Relaxed surfaces of InGaS3 (P-3m1)

Miller indices refer to the conventional cell with roughly a = 3.7 Å, c = 18.1 Å. A slab's termination, or an adsorbate's site, needn't be the most stable one. Unless it was free, the lattice is the bulk crystal's, which may come from another functional.

A (0001) slab (2 Ga, 2 In and 6 S atoms), relaxed in r2SCAN+rVV10:
10
Lattice="3.7281 0 0 -1.864 3.2286 0 0 0 29.2654" pbc="T T F"
S 0 2.152 6.993
Ga 0 0 7.969
S 0 0 10.158
In 0 2.152 11.825
S 1.864 1.076 13.093
S 0 2.152 16.173
In 1.864 1.076 17.441
S 0 0 19.108
Ga 0 0 21.297
S 1.864 1.076 22.272

A (0001) slab (4 Ga, 4 In and 12 S atoms), relaxed in r2SCAN+rVV10 with the first 10 atoms held:
20
Lattice="3.7281 0 0 -1.864 3.2286 0 0 0 47.141" pbc="T T F"
S 0 2.152 16.075
In 1.864 1.076 17.314
S 0 0 18.959
Ga 0 0 21.14
S 1.864 1.076 22.095
S 0 2.152 25.046
Ga 0 0 26.001
S 0 0 28.182
In 0 2.152 29.827
S 1.864 1.076 31.066
S 0 2.152 6.901
Ga 0 0 7.876
S 0 0 10.064
In 0 2.152 11.73
S 1.864 1.076 12.997
S 0 2.152 34.144
In 1.864 1.076 35.411
S 0 0 37.077
Ga 0 0 39.265
S 1.864 1.076 40.24
